Relaxed structures from a DFT study of an adlayer of N(CH3)2 on Mo(111)

They can include metastable forms and reference structures, such as a clean host or a free molecule. Learned potentials proposed many of the starting structures, and made any amorphous part.

A slab (C10H30Mo84N5), relaxed in rev-vdW-DF2 with the first 42 atoms held:
129
Lattice="11.7814 0 0 -5.8907 10.203 0 0 0 27.5" pbc="T T F"
Mo 9.257 0.486 6
Mo 1.683 1.943 6
Mo 5.891 3.401 6
Mo -1.683 4.859 6
Mo 2.525 6.316 6
Mo 6.732 7.774 6
Mo -0.841 9.231 6
Mo 6.732 0.972 6.909
Mo -0.841 2.429 6.909
Mo 3.366 3.887 6.909
Mo 7.574 5.344 6.909
Mo 0 6.802 6.909
Mo 4.208 8.26 6.909
Mo -3.366 9.717 6.909
Mo 0 0 7.818
Mo 4.208 1.458 7.818
Mo 8.415 2.915 7.818
Mo 0.842 4.373 7.818
Mo 5.049 5.83 7.818
Mo -2.525 7.288 7.818
Mo 1.683 8.745 7.818
Mo 9.257 0.486 8.727
Mo 1.683 1.943 8.727
Mo 5.891 3.401 8.727
Mo -1.683 4.859 8.727
Mo 2.525 6.316 8.727
Mo 6.732 7.774 8.727
Mo -0.841 9.231 8.727
Mo 6.732 0.972 9.636
Mo -0.841 2.429 9.636
Mo 3.366 3.887 9.636
Mo 7.574 5.344 9.636
Mo 0 6.802 9.636
Mo 4.208 8.26 9.636
Mo -3.366 9.717 9.636
Mo 0 0 10.545
Mo 4.208 1.458 10.545
Mo 8.415 2.915 10.545
Mo 0.842 4.373 10.545
Mo 5.049 5.83 10.545
Mo -2.525 7.288 10.545
Mo 1.683 8.745 10.545
Mo 9.26 0.488 11.467
Mo 1.678 1.948 11.47
Mo 5.893 3.4 11.465
Mo -1.685 4.86 11.472
Mo 2.525 6.314 11.468
Mo 6.732 7.773 11.471
Mo -0.849 9.225 11.468
Mo 3.364 3.884 12.334
Mo -0.016 6.789 12.348
Mo 6.732 0.963 12.356
Mo -0.829 2.447 12.369
Mo 7.59 5.347 12.359
Mo 4.219 8.249 12.376
Mo -3.381 9.716 12.351
Mo 0.004 0.016 13.319
Mo 4.182 1.457 13.303
Mo 8.428 2.93 13.314
Mo 0.838 4.376 13.331
Mo 5.061 5.805 13.307
Mo -2.542 7.291 13.326
Mo 1.665 8.714 13.301
Mo 9.271 0.488 14.168
Mo 1.669 1.95 14.223
Mo 5.883 3.391 14.178
Mo 2.508 6.293 14.193
Mo 6.73 7.764 14.231
Mo -0.871 9.199 14.193
Mo -1.683 4.858 14.252
Mo 6.73 0.944 14.978
Mo 4.214 8.25 15.026
Mo -0.84 2.441 15.126
Mo 3.361 3.889 15.066
Mo 7.576 5.351 15.116
Mo -0.059 6.759 15.098
Mo -3.398 9.715 15.095
Mo 1.747 8.81 15.75
Mo 11.687 0.028 15.848
Mo 4.278 1.411 15.764
Mo 8.379 2.825 15.786
Mo 5.077 5.809 15.82
Mo 0.933 4.437 15.926
Mo -2.586 7.361 15.876
H 6.677 3.097 17.122
N 10.807 1.581 17.206
N 2.78 4.011 17.178
N 6.712 5.224 17.179
N 0.197 6.131 17.189
N -3.01 9.12 17.209
H 8.929 0.576 17.281
H 2.53 1.917 17.303
H 3.444 6.016 17.441
H 1.983 7.264 17.387
H -0.931 9.505 17.39
H -1.587 5.049 17.508
H -5.122 9.036 17.526
H 0.652 2.861 17.684
C 6.976 3.942 17.803
H 6.474 7.209 17.787
H 4.128 2.55 17.943
C 3.025 2.746 17.856
C 1.015 7.097 17.916
C 9.652 1.06 17.958
C 3.418 5.044 17.988
C -0.989 5.836 17.992
C -4.185 9.354 18.046
C -1.845 9.523 18.008
H 8.041 3.857 18.134
H -1.638 6.74 18.124
H 0.49 8.066 18.052
C -0.188 2.343 18.177
C 6.871 6.269 18.183
H 1.629 0.215 18.332
H 4.446 4.746 18.273
H 3.923 0.337 18.436
H 9.141 1.871 18.524
H 7.934 6.426 18.474
H 9.971 0.306 18.709
H -0.814 3.102 18.683
H 6.371 3.774 18.723
H 2.644 2.726 18.901
H 2.872 5.236 18.934
H 1.288 6.746 18.934
H -1.701 8.852 18.881
H 0.236 1.693 18.972
H -0.717 5.517 19.021
H -4.156 8.77 18.991
H 6.313 6.019 19.11

A slab (C10H30Mo84N5), relaxed in rev-vdW-DF2 with the first 42 atoms held:
129
Lattice="11.7814 0 0 -5.8907 10.203 0 0 0 27.5" pbc="T T F"
Mo 9.257 0.486 6
Mo 1.683 1.943 6
Mo 5.891 3.401 6
Mo -1.683 4.859 6
Mo 2.525 6.316 6
Mo 6.732 7.774 6
Mo -0.841 9.231 6
Mo 6.732 0.972 6.909
Mo -0.841 2.429 6.909
Mo 3.366 3.887 6.909
Mo 7.574 5.344 6.909
Mo 0 6.802 6.909
Mo 4.208 8.26 6.909
Mo -3.366 9.717 6.909
Mo 0 0 7.818
Mo 4.208 1.458 7.818
Mo 8.415 2.915 7.818
Mo 0.842 4.373 7.818
Mo 5.049 5.83 7.818
Mo -2.525 7.288 7.818
Mo 1.683 8.745 7.818
Mo 9.257 0.486 8.727
Mo 1.683 1.943 8.727
Mo 5.891 3.401 8.727
Mo -1.683 4.859 8.727
Mo 2.525 6.316 8.727
Mo 6.732 7.774 8.727
Mo -0.841 9.231 8.727
Mo 6.732 0.972 9.636
Mo -0.841 2.429 9.636
Mo 3.366 3.887 9.636
Mo 7.574 5.344 9.636
Mo 0 6.802 9.636
Mo 4.208 8.26 9.636
Mo -3.366 9.717 9.636
Mo 0 0 10.545
Mo 4.208 1.458 10.545
Mo 8.415 2.915 10.545
Mo 0.842 4.373 10.545
Mo 5.049 5.83 10.545
Mo -2.525 7.288 10.545
Mo 1.683 8.745 10.545
Mo 9.264 0.494 11.462
Mo 1.685 1.939 11.47
Mo 5.89 3.401 11.472
Mo -1.678 4.862 11.467
Mo 2.528 6.308 11.465
Mo 6.727 7.769 11.47
Mo -0.853 9.236 11.467
Mo -0.83 2.425 12.344
Mo 6.742 0.977 12.387
Mo 3.368 3.88 12.352
Mo 7.572 5.343 12.351
Mo -0.008 6.789 12.383
Mo 4.205 8.255 12.366
Mo -3.376 9.72 12.35
Mo 1.667 8.736 13.245
Mo 0.006 0.004 13.313
Mo 4.201 1.453 13.321
Mo 8.429 2.929 13.309
Mo 0.847 4.355 13.311
Mo 5.045 5.815 13.32
Mo -2.55 7.284 13.309
Mo 9.26 0.472 14.188
Mo 1.672 1.928 14.227
Mo 5.884 3.401 14.217
Mo -1.7 4.833 14.2
Mo 2.495 6.329 14.213
Mo 6.736 7.762 14.211
Mo -0.844 9.215 14.19
Mo 6.777 0.978 15.03
Mo -0.032 6.784 15.039
Mo 4.173 8.25 15.018
Mo -0.855 2.42 15.079
Mo 3.354 3.881 15.082
Mo 7.562 5.314 15.096
Mo -3.376 9.7 15.091
Mo 4.277 1.438 15.771
Mo 0.873 4.404 15.834
Mo 5.008 5.916 15.779
Mo -2.504 7.317 15.83
Mo 5.817 10.087 15.811
Mo 8.468 2.945 15.887
Mo 1.631 8.804 15.895
N 10.239 2.458 17.156
N 2.596 4.011 17.166
N 7.758 4.599 17.176
N -3.057 8.979 17.172
H 9.791 0.377 17.282
H 2.311 1.921 17.335
H -2.242 5.748 17.406
H 6.652 8.547 17.421
H -1.021 9.519 17.432
H 5.898 3.634 17.45
H -0.781 4.422 17.467
H 3.089 6.053 17.48
C 10.344 1.17 17.829
N 1.486 9.337 17.823
C 2.721 2.768 17.924
H -0.358 0.886 17.96
H 7.375 1.226 17.96
C -0.825 3.43 17.976
C 6.587 4.295 17.999
C 3.009 5.106 18.048
C 8.594 5.508 17.954
H 1.366 7.242 18.032
C -4.265 8.962 17.991
C -1.956 9.454 18.015
H 3.787 2.567 18.189
H 0.199 3.075 18.197
H 8.039 6.432 18.201
H 6.052 5.234 18.283
H -4.5 9.978 18.372
H 3.701 0.238 18.471
H 3.976 4.886 18.539
C 7.232 0.338 18.601
C 1.415 8.148 18.66
H 9.942 1.194 18.863
H 2.176 2.803 18.893
H -2.865 5.067 18.92
H 2.272 5.269 18.863
H -4.156 8.32 18.892
H -1.776 8.759 18.863
H -1.316 3.603 18.956
H 6.878 3.802 18.952
H 6.221 0.413 19.058
H 0.501 8.15 19.29
H 2.296 8.063 19.33
H 7.962 0.376 19.436

A slab (C12H36Mo84N6), relaxed in rev-vdW-DF2 with the first 42 atoms held:
138
Lattice="11.7814 0 0 -5.8907 10.203 0 0 0 27.5" pbc="T T F"
Mo 9.257 0.486 6
Mo 1.683 1.943 6
Mo 5.891 3.401 6
Mo -1.683 4.859 6
Mo 2.525 6.316 6
Mo 6.732 7.774 6
Mo -0.841 9.231 6
Mo 6.732 0.972 6.909
Mo -0.841 2.429 6.909
Mo 3.366 3.887 6.909
Mo 7.574 5.344 6.909
Mo 0 6.802 6.909
Mo 4.208 8.26 6.909
Mo -3.366 9.717 6.909
Mo 0 0 7.818
Mo 4.208 1.458 7.818
Mo 8.415 2.915 7.818
Mo 0.842 4.373 7.818
Mo 5.049 5.83 7.818
Mo -2.525 7.288 7.818
Mo 1.683 8.745 7.818
Mo 9.257 0.486 8.727
Mo 1.683 1.943 8.727
Mo 5.891 3.401 8.727
Mo -1.683 4.859 8.727
Mo 2.525 6.316 8.727
Mo 6.732 7.774 8.727
Mo -0.841 9.231 8.727
Mo 6.732 0.972 9.636
Mo -0.841 2.429 9.636
Mo 3.366 3.887 9.636
Mo 7.574 5.344 9.636
Mo 0 6.802 9.636
Mo 4.208 8.26 9.636
Mo -3.366 9.717 9.636
Mo 0 0 10.545
Mo 4.208 1.458 10.545
Mo 8.415 2.915 10.545
Mo 0.842 4.373 10.545
Mo 5.049 5.83 10.545
Mo -2.525 7.288 10.545
Mo 1.683 8.745 10.545
Mo 9.254 0.495 11.471
Mo 1.681 1.937 11.469
Mo 5.889 3.412 11.471
Mo -1.683 4.848 11.469
Mo 2.521 6.312 11.475
Mo 6.719 7.772 11.461
Mo -0.833 9.232 11.463
Mo 6.739 0.984 12.339
Mo -0.862 2.427 12.347
Mo 3.37 3.889 12.352
Mo 7.571 5.347 12.36
Mo 0.005 6.783 12.396
Mo 4.198 8.257 12.353
Mo -3.36 9.702 12.351
Mo -2.539 7.262 13.248
Mo 4.215 1.467 13.298
Mo 8.402 2.94 13.331
Mo 0.843 4.333 13.319
Mo 5.05 5.84 13.324
Mo 1.689 8.752 13.306
Mo 5.867 10.198 13.307
Mo 9.246 0.502 14.212
Mo 1.674 1.931 14.166
Mo 5.884 3.407 14.187
Mo -1.724 4.865 14.23
Mo 2.529 6.299 14.218
Mo 6.746 7.74 14.206
Mo -0.826 9.212 14.172
Mo 0.004 6.762 15.041
Mo -3.342 9.677 14.998
Mo 6.742 0.989 15.061
Mo -0.885 2.432 15.077
Mo 3.364 3.906 15.093
Mo 4.185 8.256 15.091
Mo 7.552 5.363 15.164
Mo 4.159 1.341 15.774
Mo 1.621 8.768 15.817
Mo -5.822 10.148 15.762
Mo 8.346 2.998 15.886
Mo 0.867 4.215 15.867
Mo 4.998 5.885 15.855
Mo -2.404 7.439 15.93
H 5.563 3.344 17.007
N 7 0.257 17.134
N -0.359 2.891 17.157
N 2.584 3.84 17.186
N 7.329 4.485 17.248
N 4.57 7.618 17.189
H 2.715 1.712 17.255
H 8.971 0.954 17.362
H 0.883 1.177 17.361
H 6.671 7.767 17.39
H -0.92 9.88 17.373
H -1.59 4.546 17.464
H 2.463 7.627 17.539
C 6.033 4.023 17.734
H 2.017 5.793 17.696
C 5.784 0.186 17.936
C 8.017 0.942 17.921
C 0.045 1.706 17.884
C 2.975 2.624 17.868
N -2.002 7.706 17.904
C 5.756 8.012 17.949
H 10.968 1.012 18.038
C -1.251 3.658 18.012
H 5.335 4.884 17.953
H -0.314 6.452 18.003
C 3.421 7.908 18.04
H -2.953 5.697 18.149
H 7.702 1.984 18.165
H 4.043 2.626 18.155
C 2.45 4.903 18.175
H 5.759 9.105 18.179
H -3.493 9.168 18.203
H 5.468 1.195 18.273
H 9.65 3.062 18.335
H 3.4 8.976 18.314
C 7.926 5.15 18.417
H 3.418 5.195 18.631
H 6.128 3.514 18.719
C -0.953 7.055 18.666
H 2.418 2.464 18.814
H 7.215 5.88 18.842
C -2.802 8.541 18.786
H 8.192 0.457 18.907
H 0.436 1.929 18.9
H -0.743 3.984 18.945
H 5.784 7.505 18.937
H 0.048 9.797 18.862
H 1.783 4.583 19.003
H 3.439 7.329 18.989
H 8.143 4.415 19.22
H -0.308 7.795 19.184
H -2.16 9.211 19.396
H -1.369 6.393 19.457
H -3.391 7.929 19.503

A slab (C12H36Mo84N6), relaxed in rev-vdW-DF2 with the first 42 atoms held:
138
Lattice="11.7814 0 0 -5.8907 10.203 0 0 0 27.5" pbc="T T F"
Mo 9.257 0.486 6
Mo 1.683 1.943 6
Mo 5.891 3.401 6
Mo -1.683 4.859 6
Mo 2.525 6.316 6
Mo 6.732 7.774 6
Mo -0.841 9.231 6
Mo 6.732 0.972 6.909
Mo -0.841 2.429 6.909
Mo 3.366 3.887 6.909
Mo 7.574 5.344 6.909
Mo 0 6.802 6.909
Mo 4.208 8.26 6.909
Mo -3.366 9.717 6.909
Mo 0 0 7.818
Mo 4.208 1.458 7.818
Mo 8.415 2.915 7.818
Mo 0.842 4.373 7.818
Mo 5.049 5.83 7.818
Mo -2.525 7.288 7.818
Mo 1.683 8.745 7.818
Mo 9.257 0.486 8.727
Mo 1.683 1.943 8.727
Mo 5.891 3.401 8.727
Mo -1.683 4.859 8.727
Mo 2.525 6.316 8.727
Mo 6.732 7.774 8.727
Mo -0.841 9.231 8.727
Mo 6.732 0.972 9.636
Mo -0.841 2.429 9.636
Mo 3.366 3.887 9.636
Mo 7.574 5.344 9.636
Mo 0 6.802 9.636
Mo 4.208 8.26 9.636
Mo -3.366 9.717 9.636
Mo 0 0 10.545
Mo 4.208 1.458 10.545
Mo 8.415 2.915 10.545
Mo 0.842 4.373 10.545
Mo 5.049 5.83 10.545
Mo -2.525 7.288 10.545
Mo 1.683 8.745 10.545
Mo 9.256 0.491 11.47
Mo 1.683 1.94 11.468
Mo 5.894 3.411 11.474
Mo -1.683 4.85 11.464
Mo 2.525 6.318 11.476
Mo 6.718 7.767 11.465
Mo -0.834 9.236 11.461
Mo 6.746 0.991 12.347
Mo -0.847 2.43 12.336
Mo 3.378 3.89 12.355
Mo 7.567 5.337 12.364
Mo -0.001 6.796 12.376
Mo 4.2 8.256 12.358
Mo -3.363 9.704 12.352
Mo -2.551 7.255 13.248
Mo 4.218 1.468 13.297
Mo 8.417 2.931 13.331
Mo 0.849 4.354 13.298
Mo 5.048 5.835 13.336
Mo 1.687 8.76 13.311
Mo 5.875 10.192 13.306
Mo 9.254 0.492 14.21
Mo 1.667 1.939 14.171
Mo 5.885 3.399 14.212
Mo -1.733 4.867 14.217
Mo 2.53 6.308 14.216
Mo 6.748 7.723 14.212
Mo -0.84 9.228 14.153
Mo -0.029 6.805 15.02
Mo -3.347 9.67 14.991
Mo 6.755 1.007 15.077
Mo -0.842 2.429 15.052
Mo 3.352 3.891 15.099
Mo 4.179 8.251 15.106
Mo 7.563 5.305 15.187
Mo 4.122 1.371 15.784
Mo 0.855 4.374 15.802
Mo 1.581 8.771 15.82
Mo -5.809 10.155 15.762
Mo 8.469 2.931 15.922
Mo 4.987 5.885 15.867
Mo -2.405 7.423 15.943
N 6.747 0.196 17.131
H 5.553 3.461 17.089
H -1.216 9.89 17.12
H 2.5 1.712 17.239
N -1.399 2.582 17.165
N 2.491 3.845 17.179
N 4.581 7.627 17.213
H 10.366 0.469 17.339
N 7.456 4.391 17.254
H -0.948 4.637 17.34
H 6.692 7.63 17.378
H 8.656 0.852 17.641
H 2.318 5.877 17.63
H 2.482 7.765 17.624
C 5.438 0.214 17.752
C 6.13 4.089 17.787
H 0.125 1.28 17.894
C 10.792 1.366 17.853
C 2.68 2.601 17.903
C -0.79 3.688 17.896
N -2.05 7.713 17.922
H 5.146 1.26 18.011
H 5.56 5.036 18.008
H -2.636 5.375 18.046
H -0.262 6.603 18.045
C 5.805 7.91 17.966
C 7.668 0.79 18.092
H 0.294 3.507 18.051
C 2.575 4.942 18.139
C 3.472 7.941 18.108
H 5.895 8.989 18.237
H -3.577 9.141 18.198
H 7.347 1.809 18.389
H 3.677 2.561 18.387
C 8.187 4.983 18.376
H 3.521 8.992 18.441
H 3.587 5.042 18.584
H 1.946 2.473 18.731
C -0.974 7.127 18.701
H -0.467 9.876 18.718
H 6.184 3.585 18.777
H 7.62 5.822 18.823
C -2.901 8.509 18.792
H 10.446 1.313 18.91
H -1.216 3.825 18.909
H 5.814 7.357 18.93
H 7.733 0.191 19.026
H 1.869 4.791 18.984
H 3.478 7.312 19.023
H 8.34 4.227 19.177
H -0.409 7.905 19.259
H -2.297 9.174 19.446
H -1.356 6.413 19.463
H -3.507 7.874 19.471

A slab (C12H36Mo84N6), relaxed in rev-vdW-DF2 with the first 42 atoms held:
138
Lattice="11.7814 0 0 -5.8907 10.203 0 0 0 27.5" pbc="T T F"
Mo 9.257 0.486 6
Mo 1.683 1.943 6
Mo 5.891 3.401 6
Mo -1.683 4.859 6
Mo 2.525 6.316 6
Mo 6.732 7.774 6
Mo -0.841 9.231 6
Mo 6.732 0.972 6.909
Mo -0.841 2.429 6.909
Mo 3.366 3.887 6.909
Mo 7.574 5.344 6.909
Mo 0 6.802 6.909
Mo 4.208 8.26 6.909
Mo -3.366 9.717 6.909
Mo 0 0 7.818
Mo 4.208 1.458 7.818
Mo 8.415 2.915 7.818
Mo 0.842 4.373 7.818
Mo 5.049 5.83 7.818
Mo -2.525 7.288 7.818
Mo 1.683 8.745 7.818
Mo 9.257 0.486 8.727
Mo 1.683 1.943 8.727
Mo 5.891 3.401 8.727
Mo -1.683 4.859 8.727
Mo 2.525 6.316 8.727
Mo 6.732 7.774 8.727
Mo -0.841 9.231 8.727
Mo 6.732 0.972 9.636
Mo -0.841 2.429 9.636
Mo 3.366 3.887 9.636
Mo 7.574 5.344 9.636
Mo 0 6.802 9.636
Mo 4.208 8.26 9.636
Mo -3.366 9.717 9.636
Mo 0 0 10.545
Mo 4.208 1.458 10.545
Mo 8.415 2.915 10.545
Mo 0.842 4.373 10.545
Mo 5.049 5.83 10.545
Mo -2.525 7.288 10.545
Mo 1.683 8.745 10.545
Mo 9.256 0.491 11.47
Mo 1.683 1.94 11.468
Mo 5.894 3.411 11.474
Mo -1.683 4.85 11.464
Mo 2.524 6.318 11.476
Mo 6.717 7.767 11.465
Mo -0.835 9.236 11.46
Mo 6.746 0.991 12.347
Mo -0.848 2.43 12.337
Mo 3.377 3.89 12.355
Mo 7.567 5.337 12.364
Mo -0.001 6.796 12.376
Mo 4.2 8.256 12.357
Mo -3.364 9.704 12.353
Mo -2.551 7.255 13.248
Mo 4.216 1.468 13.297
Mo 8.416 2.932 13.332
Mo 0.848 4.354 13.298
Mo 5.047 5.834 13.335
Mo 1.686 8.76 13.311
Mo 5.874 10.191 13.306
Mo 9.253 0.492 14.21
Mo 1.666 1.939 14.171
Mo 5.883 3.398 14.212
Mo -1.734 4.867 14.218
Mo 2.528 6.308 14.216
Mo 6.746 7.722 14.213
Mo -0.842 9.227 14.153
Mo -0.031 6.806 15.021
Mo -3.349 9.669 14.991
Mo 6.753 1.007 15.076
Mo -0.843 2.429 15.052
Mo 3.35 3.891 15.1
Mo 4.178 8.251 15.106
Mo 7.561 5.304 15.187
Mo 4.121 1.371 15.784
Mo 0.853 4.373 15.802
Mo 1.58 8.773 15.821
Mo -5.81 10.155 15.762
Mo 8.467 2.93 15.922
Mo 4.984 5.885 15.866
Mo -2.409 7.423 15.943
N 6.742 0.199 17.131
H 5.55 3.455 17.088
H -1.219 9.885 17.118
H 2.501 1.71 17.236
N -1.401 2.578 17.166
N 2.486 3.843 17.18
N 4.569 7.624 17.212
H 10.354 0.464 17.337
N 7.451 4.388 17.253
H -0.945 4.631 17.346
H 6.679 7.63 17.388
H 8.642 0.894 17.631
H 2.29 5.872 17.638
H 2.468 7.755 17.613
C 5.434 0.206 17.754
C 6.124 4.088 17.784
H 0.121 1.268 17.887
C 10.787 1.358 17.851
C 2.681 2.599 17.902
C -0.791 3.68 17.901
N -2.068 7.715 17.925
H 5.138 1.248 18.023
H 5.551 5.035 17.999
H -2.638 5.365 18.046
C 5.789 7.908 17.973
C 7.658 0.805 18.09
H 0.291 3.497 18.059
C 2.563 4.939 18.142
H -0.285 6.599 18.056
C 3.455 7.941 18.099
H 5.876 8.986 18.246
H -3.591 9.149 18.189
H 7.316 1.814 18.398
H 3.679 2.561 18.383
C 8.182 4.98 18.375
H 3.498 8.995 18.426
H 3.576 5.052 18.58
H 1.949 2.466 18.731
C -0.998 7.125 18.708
H -0.467 9.858 18.714
H 6.176 3.591 18.778
H 7.62 5.824 18.817
C -2.918 8.518 18.788
H 10.445 1.306 18.909
H -1.222 3.817 18.913
H 5.794 7.351 18.935
H 7.745 0.199 19.018
H 1.863 4.776 18.991
H 3.458 7.319 19.02
H 8.33 4.226 19.178
H -0.432 7.901 19.269
H -2.313 9.185 19.44
H -1.385 6.413 19.47
H -3.528 7.889 19.47

A slab (C12H36Mo84N6), relaxed in rev-vdW-DF2 with the first 42 atoms held:
138
Lattice="11.7814 0 0 -5.8907 10.203 0 0 0 27.5" pbc="T T F"
Mo 9.257 0.486 6
Mo 1.683 1.943 6
Mo 5.891 3.401 6
Mo -1.683 4.859 6
Mo 2.525 6.316 6
Mo 6.732 7.774 6
Mo -0.841 9.231 6
Mo 6.732 0.972 6.909
Mo -0.841 2.429 6.909
Mo 3.366 3.887 6.909
Mo 7.574 5.344 6.909
Mo 0 6.802 6.909
Mo 4.208 8.26 6.909
Mo -3.366 9.717 6.909
Mo 0 0 7.818
Mo 4.208 1.458 7.818
Mo 8.415 2.915 7.818
Mo 0.842 4.373 7.818
Mo 5.049 5.83 7.818
Mo -2.525 7.288 7.818
Mo 1.683 8.745 7.818
Mo 9.257 0.486 8.727
Mo 1.683 1.943 8.727
Mo 5.891 3.401 8.727
Mo -1.683 4.859 8.727
Mo 2.525 6.316 8.727
Mo 6.732 7.774 8.727
Mo -0.841 9.231 8.727
Mo 6.732 0.972 9.636
Mo -0.841 2.429 9.636
Mo 3.366 3.887 9.636
Mo 7.574 5.344 9.636
Mo 0 6.802 9.636
Mo 4.208 8.26 9.636
Mo -3.366 9.717 9.636
Mo 0 0 10.545
Mo 4.208 1.458 10.545
Mo 8.415 2.915 10.545
Mo 0.842 4.373 10.545
Mo 5.049 5.83 10.545
Mo -2.525 7.288 10.545
Mo 1.683 8.745 10.545
Mo 9.251 0.493 11.471
Mo 1.678 1.937 11.469
Mo 5.89 3.41 11.472
Mo -1.68 4.847 11.47
Mo 2.525 6.316 11.473
Mo 6.721 7.767 11.463
Mo -0.837 9.236 11.464
Mo 6.739 0.986 12.334
Mo -0.859 2.42 12.356
Mo 3.364 3.882 12.351
Mo 7.58 5.346 12.36
Mo 0.002 6.785 12.395
Mo 4.197 8.25 12.356
Mo -3.373 9.712 12.36
Mo 4.209 1.468 13.306
Mo 8.413 2.937 13.331
Mo 0.835 4.335 13.315
Mo 5.056 5.83 13.33
Mo -2.534 7.273 13.251
Mo 1.684 8.756 13.31
Mo 5.858 10.193 13.309
Mo 9.254 0.498 14.212
Mo 1.664 1.938 14.187
Mo 5.884 3.407 14.183
Mo -1.712 4.853 14.236
Mo 2.522 6.306 14.201
Mo 6.757 7.749 14.194
Mo -0.846 9.223 14.163
Mo 6.741 1.002 15.043
Mo 0.017 6.775 15.03
Mo -3.384 9.701 15.01
Mo -0.869 2.417 15.105
Mo 3.343 3.897 15.089
Mo 7.594 5.373 15.148
Mo 4.183 8.23 15.082
Mo 4.118 1.354 15.778
Mo 5.032 5.851 15.795
Mo 1.61 8.786 15.812
Mo 5.873 10.087 15.831
Mo 8.349 2.986 15.882
Mo 0.886 4.264 15.864
Mo -2.403 7.414 15.91
H 5.527 3.427 17.004
N 6.921 0.307 17.118
N -0.216 2.838 17.163
N 2.65 4.236 17.2
N 7.36 4.481 17.235
N 4.931 8.525 17.177
H 1.031 1.119 17.29
H 6.809 7.538 17.303
H -0.971 9.83 17.29
H 8.843 1.138 17.393
H 2.555 6.34 17.364
H 2.795 2.147 17.586
H -1.412 4.505 17.556
H 2.971 9.204 17.642
C 6.063 4.043 17.748
C 5.651 0.269 17.829
C 0.185 1.616 17.838
H -0.079 6.448 17.821
C 7.864 1.084 17.918
N -1.831 7.61 17.852
H 11.098 0.929 17.965
H 5.239 1.297 17.988
H 5.421 4.91 18.045
C 2.674 5.459 18.013
C 5.969 7.838 17.95
H 7.479 2.104 18.115
C 2.885 3.123 18.113
C -1.08 3.59 18.06
H -2.851 5.611 18.125
C 3.868 8.804 18.14
H -3.345 9.02 18.268
H 9.805 3.004 18.362
C 8.015 5.089 18.405
H 5.556 6.946 18.469
C -0.691 7.031 18.53
H 3.882 3.181 18.588
H 3.615 5.55 18.598
H 6.172 3.466 18.692
H 3.573 7.89 18.689
H 1.853 5.451 18.763
C -2.624 8.381 18.798
H 6.353 8.498 18.756
H -0.135 10.048 18.849
H 8.047 0.639 18.919
H 0.57 1.786 18.865
H 2.144 3.111 18.938
H 7.345 5.826 18.881
H 4.185 9.547 18.904
H -0.554 3.862 19.001
H -0.039 7.814 18.978
H 8.228 4.321 19.177
H -1 6.36 19.362
H -1.98 9.036 19.42
H -3.178 7.723 19.501
